Relaxed crystal structures

InTeS (P21), relaxed in r2SCAN+rVV10:
{"group": "P2_1", "cell": {"a": 7.884, "b": 6.218, "c": 7.836, "beta": 103.27}, "sites": [["In", "2a", 0.8916, 0, 0.1176], ["In", "2a", 0.4157, -0.0136, 0.1173], ["S", "2a", 0.8872, 0.4053, 0.0496], ["S", "2a", 0.3893, 0.3928, 0.0932], ["Te", "2a", 0.86, 1.0545, 0.4578], ["Te", "2a", 0.5909, 0.7593, 0.4071]]}
